Relaxed surfaces of InAl2Sb3 (Cc)

Miller indices refer to the conventional cell with roughly a = 7.8 Å, b = 13.5 Å, c = 7.8 Å, beta = 109.4°. A slab's termination, or an adsorbate's site, needn't be the most stable one. Unless it was free, the lattice is the bulk crystal's, which may come from another functional.

A (010) slab with H added as an adsorbate (8 Al, 1 H, 4 In and 12 Sb atoms, net moment 1 μB), relaxed in r2SCAN with the first 16 atoms held:
25
Lattice="2.5485 7.2687 0 -7.7053 0 0 0 0 25.4998" pbc="T T F"
Sb -6.585 0.925 5.679
Sb -1.343 4.378 5.731
Al 0.979 3.416 6.528
In -1.607 7.061 6.511
Al -7.599 0.084 8.017
Al -2.458 3.707 8.075
Sb -4.99 4.656 8.079
Sb -2.399 1.021 8.324
Sb -6.301 0.876 10.239
Sb -1.313 4.645 10.337
Al -3.76 0.065 10.447
In -6.346 3.695 10.402
In -7.62 0.061 12.597
Al -2.486 3.699 12.553
Sb -2.588 1.011 12.663
Sb -5.027 4.51 12.76
Sb -1.133 4.671 14.681
Sb -6.306 0.955 14.936
Al -6.378 3.631 14.888
Al -3.729 0.115 14.954
In -2.732 3.302 16.554
Sb -5.078 4.781 16.906
Al -0.029 0.223 17.116
Sb -2.658 0.669 17.346
H -6.927 0.676 18.408

A (010) slab with H added as an adsorbate (8 Al, 1 H, 4 In and 12 Sb atoms, net moment 0.7 μB), relaxed in r2SCAN with the first 16 atoms held:
25
Lattice="2.5485 7.2687 0 -7.7053 0 0 0 0 25.4998" pbc="T T F"
Sb -6.585 0.925 5.679
Sb -1.343 4.378 5.731
Al 0.979 3.416 6.528
In -1.607 7.061 6.511
Al -7.599 0.084 8.017
Al -2.458 3.707 8.075
Sb -4.99 4.656 8.079
Sb -2.399 1.021 8.324
Sb -6.301 0.876 10.239
Sb -1.313 4.645 10.337
Al -3.76 0.065 10.447
In -6.346 3.695 10.402
In -7.62 0.061 12.597
Al -2.486 3.699 12.553
Sb -2.588 1.011 12.663
Sb -5.027 4.51 12.76
Sb -1.131 4.525 14.713
Sb -6.16 0.85 14.912
H 1.022 6.544 14.868
Al -6.319 3.544 14.978
Al -0.748 7.196 15.031
Al 2.043 6.918 16.162
In -3.026 3.483 16.515
Sb -5.465 4.516 17.329
Sb -2.556 0.881 17.432

A (010) slab with H added as an adsorbate (8 Al, 1 H, 4 In and 12 Sb atoms, net moment 1 μB), relaxed in r2SCAN with the first 16 atoms held:
25
Lattice="2.5485 7.2687 0 -7.7053 0 0 0 0 25.4998" pbc="T T F"
Sb -6.585 0.925 5.679
Sb -1.343 4.378 5.731
Al 0.979 3.416 6.528
In -1.607 7.061 6.511
Al -7.599 0.084 8.017
Al -2.458 3.707 8.075
Sb -4.99 4.656 8.079
Sb -2.399 1.021 8.324
Sb -6.301 0.876 10.239
Sb -1.313 4.645 10.337
Al -3.76 0.065 10.447
In -6.346 3.695 10.402
In -7.62 0.061 12.597
Al -2.486 3.699 12.553
Sb -2.588 1.011 12.663
Sb -5.027 4.51 12.76
Sb -1.178 4.588 14.729
Al -1.249 7.26 14.802
Sb -6.269 1.033 14.932
Al -6.324 3.762 15
Al 2.359 6.95 16.508
Sb -2.428 1.04 16.868
In -2.583 3.976 17.189
Sb -5.402 4.525 17.407
H -3.116 0.185 18.17

A (010) slab with H added as an adsorbate (8 Al, 1 H, 4 In and 12 Sb atoms, net moment 1 μB), relaxed in r2SCAN with the first 16 atoms held:
25
Lattice="2.5485 7.2687 0 -7.7053 0 0 0 0 25.4998" pbc="T T F"
Sb -6.585 0.925 5.679
Sb -1.343 4.378 5.731
Al 0.979 3.416 6.528
In -1.607 7.061 6.511
Al -7.599 0.084 8.017
Al -2.458 3.707 8.075
Sb -4.99 4.656 8.079
Sb -2.399 1.021 8.324
Sb -6.301 0.876 10.239
Sb -1.313 4.645 10.337
Al -3.76 0.065 10.447
In -6.346 3.695 10.402
In -7.62 0.061 12.597
Al -2.486 3.699 12.553
Sb -2.588 1.011 12.663
Sb -5.027 4.51 12.76
Sb -1.212 4.632 14.729
Al -3.691 0.062 14.945
Sb -6.257 1.014 14.931
Al 1.279 3.685 14.854
Al 2.191 7.187 16.507
Sb -4.975 4.634 16.914
In -2.254 3.514 17.191
Sb -2.681 0.672 17.359
H -5.996 4.291 18.232

A (010) slab (8 Al, 4 In and 12 Sb atoms), relaxed in r2SCAN with the first 16 atoms held:
24
Lattice="2.5485 7.2687 0 -7.7053 0 0 0 0 25.4998" pbc="T T F"
Sb -6.585 0.925 5.679
Sb -1.343 4.378 5.731
Al 0.979 3.416 6.528
In -1.607 7.061 6.511
Al -7.599 0.084 8.017
Al -2.458 3.707 8.075
Sb -4.99 4.656 8.079
Sb -2.399 1.021 8.324
Sb -6.301 0.876 10.239
Sb -1.313 4.645 10.337
Al -3.76 0.065 10.447
In -6.346 3.695 10.402
In -7.62 0.061 12.597
Al -2.486 3.699 12.553
Sb -2.588 1.011 12.663
Sb -5.027 4.51 12.76
Sb -1.121 4.652 14.674
Al -3.728 0.069 14.924
Sb -6.26 1.018 14.92
Al -6.321 3.715 14.982
In -2.874 3.431 16.499
Al 2.255 7.051 16.475
Sb -2.616 0.741 17.27
Sb -5.308 4.558 17.321
